Relaxed surfaces of Sc5S3Si2 (Cmmm)

Miller indices refer to the conventional cell with roughly a = 3.7 Å, b = 25.6 Å, c = 3.8 Å. A slab's termination, or an adsorbate's site, needn't be the most stable one. Unless it was free, the lattice is the bulk crystal's, which may come from another functional.

A (010) slab (3 S, 5 Sc and 2 Si atoms), relaxed in r2SCAN with the first 2 atoms held:
10
Lattice="3.691 0 0 0 3.7828 0 0 0 25.1793" pbc="T T F"
Si 0 1.891 12.16
Sc 1.845 0 12.671
S 0 0 7.334
Sc 1.845 1.891 7.824
Sc 0 0 9.949
Si 1.845 1.891 10.504
S 1.845 0 15.148
Sc 0 1.891 15.05
Sc 1.845 0 17.56
S 0 1.891 17.83
